Relaxed structures: Fm-3m Cu(111) on Imma Ca3GeO(100)

11 cells of Cu(111) on 1 of Ca3GeO(100), with [2-31] along [001]; the film is strained by +4.8% and −1.5% in the plane and −0.9% along its normal. The learned potential PET-MAD placed the film on the substrate, for up to three pairs of terminations. DFT then relaxed up to 6 Å on each side of the interface, with the rest of the substrate held and the rest of the film rigid, and the same atoms of each slab alone.

The interface (42 Ca, 66 Cu, 14 Ge and 14 O atoms), relaxed in r2SCAN+rVV10:
136
Lattice="6.6705 0 0 0 9.3867 0 0 0 48" pbc="T T F"
Ca 4.496 0.031 6.718
Ca 4.495 4.67 6.718
Ca 0.253 2.347 7.827
O 6.474 0.026 7.92
O 6.474 4.665 7.92
Ca 6.65 7.04 7.955
Ge 3.416 2.347 8.137
Ge 3.474 7.04 8.095
Ca 1.809 4.797 9.405
Ca 1.81 9.283 9.404
Ca 5.168 0.16 9.797
Ca 5.168 4.531 9.798
O 3.345 0.004 11.288
Ge 0.036 2.346 11.317
Ca 3.066 2.346 11.292
O 3.345 4.689 11.288
Ge 0.052 7.043 11.255
Ca 3.547 7.04 11.253
Ca 5.003 0.205 12.921
Ca 5.003 4.488 12.921
Ca 1.668 4.899 12.921
Ca 1.668 9.181 12.921
O 0 0 14.581
Ca 0.286 2.347 14.581
Ge 3.344 2.347 14.581
O 0 4.693 14.581
Ge 3.326 7.04 14.581
Ca 6.384 7.04 14.581
Ca 5.003 0.205 16.241
Ca 5.003 4.488 16.241
Ca 1.668 4.899 16.241
Ca 1.668 9.181 16.241
O 3.335 0 17.901
Ca 3.049 2.347 17.901
Ge 6.662 2.347 17.901
O 3.335 4.693 17.901
Ge 0.009 7.04 17.901
Ca 3.621 7.04 17.901
Ca 5.003 0.205 19.561
Ca 5.003 4.488 19.561
Ca 1.668 4.899 19.561
Ca 1.668 9.181 19.561
O 0 0 21.221
Ca 0.286 2.347 21.221
Ge 3.344 2.347 21.221
O 0 4.693 21.221
Ge 3.326 7.04 21.221
Ca 6.384 7.04 21.221
Ca 5.003 0.205 22.88
Ca 5.003 4.488 22.88
Ca 1.668 4.899 22.88
Ca 1.668 9.181 22.88
Ge 0.061 2.339 24.328
Ca 3.034 2.347 24.492
O 3.379 4.73 24.55
Ca 3.6 7.035 24.472
O 3.372 9.343 24.548
Ge 0.056 7.038 24.609
Ca 5.29 0.301 25.975
Ca 5.306 4.386 25.972
Ca 1.794 4.825 26.498
Ca 1.773 9.238 26.464
Ge 3.403 2.332 27.445
O 6.545 0.026 27.79
O 6.565 4.634 27.789
Ca 0.558 2.318 28.441
Ca 0.013 7.045 28.385
Ge 3.086 6.965 28.85
Ca 4.599 0.246 29.039
Ca 4.646 4.393 29.029
Cu 4.455 7.016 31.017
Cu 1.987 7.87 31.006
Cu 2.591 5.327 31.111
Cu 3.2 2.712 31.192
Cu 1.354 1.063 31.273
Cu 5.63 1.903 31.304
Cu 0.764 3.61 31.285
Cu 0.153 6.137 31.291
Cu 6.249 8.712 31.314
Cu 3.736 0.203 31.51
Cu 5.043 4.415 31.55
Cu 2.312 3.898 33.219
Cu 1.676 6.431 33.233
Cu 1.13 8.93 33.228
Cu 5.334 0.43 33.339
Cu 0.46 2.171 33.318
Cu 4.058 5.626 33.307
Cu 5.898 7.258 33.263
Cu 3.504 8.058 33.287
Cu 2.832 1.348 33.356
Cu 4.688 2.947 33.369
Cu 6.559 4.716 33.365
Cu 0.168 0.7 35.299
Cu 4.38 1.552 35.348
Cu 1.954 2.463 35.325
Cu 6.197 3.275 35.335
Cu 3.774 4.145 35.319
Cu 1.366 4.993 35.308
Cu 5.588 5.847 35.324
Cu 3.155 6.698 35.332
Cu 0.737 7.543 35.288
Cu 4.993 8.388 35.318
Cu 2.567 9.239 35.314
Cu 4.052 0.14 37.344
Cu 1.626 0.993 37.344
Cu 5.871 1.847 37.344
Cu 3.445 2.7 37.344
Cu 1.02 3.553 37.344
Cu 5.264 4.407 37.344
Cu 2.839 5.26 37.344
Cu 0.413 6.113 37.344
Cu 4.658 6.967 37.344
Cu 2.232 7.82 37.344
Cu 6.477 8.673 37.344
Cu 5.523 0.402 39.356
Cu 3.097 1.255 39.356
Cu 0.672 2.108 39.356
Cu 4.917 2.962 39.356
Cu 2.491 3.815 39.356
Cu 0.065 4.668 39.356
Cu 4.31 5.521 39.356
Cu 1.885 6.375 39.356
Cu 6.13 7.228 39.356
Cu 3.704 8.082 39.356
Cu 1.278 8.935 39.356
Cu 0.323 0.667 41.354
Cu 4.568 1.521 41.354
Cu 2.142 2.374 41.354
Cu 6.387 3.227 41.354
Cu 3.961 4.081 41.354
Cu 1.536 4.934 41.354
Cu 5.781 5.787 41.354
Cu 3.355 6.641 41.354
Cu 0.929 7.494 41.354
Cu 5.174 8.347 41.354
Cu 2.749 9.201 41.354

The slab of Imma Ca3GeO(100) alone (42 Ca, 14 Ge and 14 O atoms), relaxed in r2SCAN+rVV10:
70
Lattice="6.6705 0 0 0 9.3867 0 0 0 35.84" pbc="T T F"
Ca 4.496 0.031 6.737
Ca 4.495 4.67 6.737
Ca 0.253 2.347 7.846
O 6.474 0.026 7.939
O 6.474 4.665 7.939
Ca 6.65 7.04 7.974
Ge 3.474 7.04 8.114
Ge 3.416 2.347 8.156
Ca 1.809 4.797 9.424
Ca 1.81 9.283 9.423
Ca 5.168 0.16 9.816
Ca 5.168 4.531 9.817
O 3.345 0.004 11.307
Ge 0.036 2.346 11.336
Ca 3.066 2.346 11.311
O 3.345 4.689 11.307
Ge 0.052 7.043 11.273
Ca 3.547 7.04 11.271
Ca 5.003 0.205 12.94
Ca 5.003 4.488 12.94
Ca 1.668 4.899 12.94
Ca 1.668 9.181 12.94
O 0 0 14.6
Ca 0.286 2.347 14.6
Ge 3.344 2.347 14.6
O 0 4.693 14.6
Ge 3.326 7.04 14.6
Ca 6.384 7.04 14.6
Ca 5.003 0.205 16.26
Ca 5.003 4.488 16.26
Ca 1.668 4.899 16.26
Ca 1.668 9.181 16.26
O 3.335 0 17.92
Ca 3.049 2.347 17.92
Ge 6.662 2.347 17.92
O 3.335 4.693 17.92
Ge 0.009 7.04 17.92
Ca 3.621 7.04 17.92
Ca 5.003 0.205 19.58
Ca 5.003 4.488 19.58
Ca 1.668 4.899 19.58
Ca 1.668 9.181 19.58
O 0 0 21.239
Ca 0.286 2.347 21.239
Ge 3.344 2.347 21.239
O 0 4.693 21.239
Ge 3.326 7.04 21.239
Ca 6.384 7.04 21.239
Ca 5.003 0.205 22.899
Ca 5.003 4.488 22.899
Ca 1.668 4.899 22.899
Ca 1.668 9.181 22.899
O 3.345 0.004 24.538
Ge 0.045 2.347 24.523
Ca 3.093 2.347 24.528
O 3.345 4.69 24.538
Ge 0.06 7.04 24.584
Ca 3.527 7.04 24.563
Ca 5.167 0.129 26.04
Ca 5.167 4.565 26.04
Ca 1.791 4.777 26.413
Ca 1.791 9.305 26.413
Ge 3.42 2.347 27.691
Ge 3.465 7.041 27.717
O 6.47 0.021 27.899
O 6.47 4.674 27.899
Ca 0.005 7.041 27.878
Ca 0.217 2.348 27.978
Ca 4.485 0.023 29.108
Ca 4.484 4.673 29.108

The strained slab of Fm-3m Cu(111) alone (66 Cu atoms), relaxed in r2SCAN+rVV10:
66
Lattice="6.6705 0 0 0 9.3867 0 0 0 23.04" pbc="T T F"
Cu 3.837 0.174 6.505
Cu 1.409 1.028 6.506
Cu 5.655 1.882 6.505
Cu 3.228 2.734 6.504
Cu 0.802 3.588 6.505
Cu 5.046 4.443 6.503
Cu 2.62 5.297 6.504
Cu 0.196 6.152 6.505
Cu 4.445 6.999 6.504
Cu 2.018 7.853 6.504
Cu 6.263 8.707 6.507
Cu 5.32 0.442 8.506
Cu 2.893 1.294 8.505
Cu 0.465 2.148 8.506
Cu 4.709 3.001 8.505
Cu 2.286 3.855 8.505
Cu 6.53 4.707 8.505
Cu 4.105 5.561 8.505
Cu 1.678 6.413 8.506
Cu 5.923 7.267 8.507
Cu 3.501 8.119 8.504
Cu 1.075 8.972 8.505
Cu 0.136 0.707 10.517
Cu 4.38 1.56 10.516
Cu 1.953 2.415 10.517
Cu 6.197 3.268 10.518
Cu 3.773 4.121 10.516
Cu 1.347 4.975 10.516
Cu 5.592 5.828 10.517
Cu 3.166 6.682 10.517
Cu 0.739 7.535 10.517
Cu 4.985 8.388 10.517
Cu 2.56 9.24 10.516
Cu 4.044 0.124 12.527
Cu 1.619 0.977 12.527
Cu 5.864 1.831 12.527
Cu 3.438 2.684 12.527
Cu 1.012 3.537 12.527
Cu 5.257 4.391 12.527
Cu 2.831 5.244 12.527
Cu 0.406 6.097 12.527
Cu 4.651 6.95 12.527
Cu 2.225 7.804 12.527
Cu 6.47 8.657 12.527
Cu 5.516 0.385 14.538
Cu 3.09 1.238 14.538
Cu 0.664 2.092 14.538
Cu 4.909 2.945 14.538
Cu 2.484 3.799 14.538
Cu 0.058 4.652 14.538
Cu 4.303 5.505 14.538
Cu 1.877 6.359 14.538
Cu 6.122 7.212 14.538
Cu 3.696 8.065 14.538
Cu 1.271 8.918 14.538
Cu 0.316 0.651 16.537
Cu 4.56 1.504 16.537
Cu 2.135 2.358 16.537
Cu 6.38 3.211 16.537
Cu 3.954 4.064 16.537
Cu 1.528 4.918 16.537
Cu 5.773 5.771 16.537
Cu 3.348 6.624 16.537
Cu 0.922 7.478 16.537
Cu 5.167 8.331 16.537
Cu 2.741 9.184 16.537
